Relaxed structures: InAs/Al0.625Ga0.375As0.125Sb0.875 on InP(001)

Each layer is strained to the substrate's lattice, and an alloy is one quasirandom cell.

Bulk Al0.625Ga0.375As0.125Sb0.875, strained in its (001) plane (10 Al, 2 As, 6 Ga and 14 Sb atoms), relaxed in r2SCAN+rVV10:
32
Lattice="8.3226 0 0 0 8.3226 0 0 0 12.5393" pbc="T T T"
Al 0.002 8.317 0.768
Ga 4.156 8.317 0.778
Ga 4.153 4.167 0.929
Al 0.007 4.168 0.958
Sb 6.236 0 2.343
As 2.087 4.173 2.35
As 6.237 4.159 2.334
Sb 2.085 8.318 2.351
Al 2.088 2.194 3.824
Al 6.236 2.19 3.822
Al 6.235 6.13 3.814
Ga 2.086 6.151 3.834
Sb 0.001 2.108 5.426
Sb 4.162 2.108 5.436
Sb 0.001 6.211 5.417
Sb 4.159 6.211 5.426
Al 0.005 8.317 7.01
Al 4.156 8.317 7.014
Al 0.006 4.163 7.051
Al 4.155 4.164 7.055
Sb 2.081 -0.001 8.646
Sb 2.081 4.159 8.646
Sb 6.241 4.166 8.631
Sb 6.242 8.314 8.632
Ga 2.084 2.093 10.23
Al 6.244 2.093 10.225
Ga 2.082 6.227 10.224
Ga 6.24 6.226 10.221
Sb 0.009 2.13 11.812
Sb 4.156 2.114 11.821
Sb -0.001 6.195 11.795
Sb 4.161 6.209 11.805

A superlattice of the two layers (15 Al, 28 As, 9 Ga, 24 In and 20 Sb atoms), relaxed in r2SCAN:
96
Lattice="8.3226 0 0 0 8.3226 0 0 0 37.7308" pbc="T T T"
In 0.001 8.322 0.727
In 4.159 8.321 0.733
In 0.002 4.162 0.804
In 4.158 4.162 0.814
As 2.078 0 2.323
As 6.243 0 2.32
As 2.077 4.161 2.381
As 6.244 4.163 2.377
In 2.079 2.067 3.938
In 6.243 2.069 3.935
In 2.079 6.255 3.937
In 6.243 6.255 3.936
As 4.162 2.073 5.519
As 8.322 2.073 5.521
As -0.001 6.25 5.521
As 4.161 6.25 5.519
In -0.001 0 7.109
In 4.161 0 7.108
In -0.001 4.161 7.1
In 4.161 4.161 7.098
As 2.081 0 8.688
As 6.241 0 8.688
As 2.081 4.161 8.686
As 6.241 4.161 8.686
In 2.08 2.078 10.271
In 6.242 2.078 10.271
In 2.08 6.245 10.271
In 6.242 6.244 10.271
As 0 2.071 11.854
As 4.161 2.071 11.855
As -0.001 6.251 11.855
As 4.161 6.251 11.855
In 0 4.161 13.421
In 4.162 4.161 13.421
In -0.001 0 13.456
In 4.162 0 13.457
As 2.081 0 15.049
As 2.081 4.16 14.994
As 6.241 4.159 14.995
As 6.242 0.001 15.051
In 2.082 2.108 16.604
In 6.242 2.108 16.608
In 2.082 6.213 16.603
In 6.241 6.213 16.603
As 0.004 2.128 18.208
As 4.159 2.116 18.206
As 0 6.192 18.203
As 4.161 6.204 18.203
Al 0 8.319 19.447
Ga 4.16 8.319 19.491
Al 0.004 4.163 19.635
Ga 4.157 4.162 19.637
Sb 2.073 -0.001 21.047
Sb 6.249 0.001 21.045
As 2.077 4.168 21.042
As 6.247 4.158 21.032
Al 2.085 2.194 22.524
Al 6.24 2.191 22.522
Ga 2.083 6.15 22.528
Al 6.239 6.13 22.513
Sb 0.001 2.109 24.132
Sb 4.162 2.109 24.135
Sb 0.002 6.211 24.121
Sb 4.159 6.211 24.123
Al 0.005 8.317 25.717
Al 4.157 8.317 25.717
Al 0.006 4.164 25.759
Al 4.155 4.165 25.758
Sb 6.24 4.165 27.34
Sb 6.241 8.314 27.339
Sb 2.082 0 27.353
Sb 2.082 4.16 27.356
Ga 2.084 2.093 28.944
Al 6.244 2.092 28.938
Ga 2.082 6.228 28.939
Ga 6.24 6.226 28.935
Sb 0.008 2.127 30.53
Sb 4.157 2.112 30.538
Sb -0.001 6.198 30.514
Sb 4.162 6.212 30.524
Al 0.002 8.318 32.035
Ga 4.156 8.318 32.047
Al 0.006 4.168 32.215
Ga 4.154 4.167 32.188
Sb 6.236 0.002 33.616
As 2.085 4.173 33.61
As 6.238 4.16 33.594
Sb 2.084 8.318 33.625
Al 2.088 2.202 35.098
Al 6.236 2.199 35.095
Ga 2.086 6.143 35.112
Al 6.235 6.124 35.085
Sb 0.001 2.123 36.678
Sb 4.162 2.124 36.691
Sb 4.163 6.197 36.687
Sb 8.319 6.199 36.675
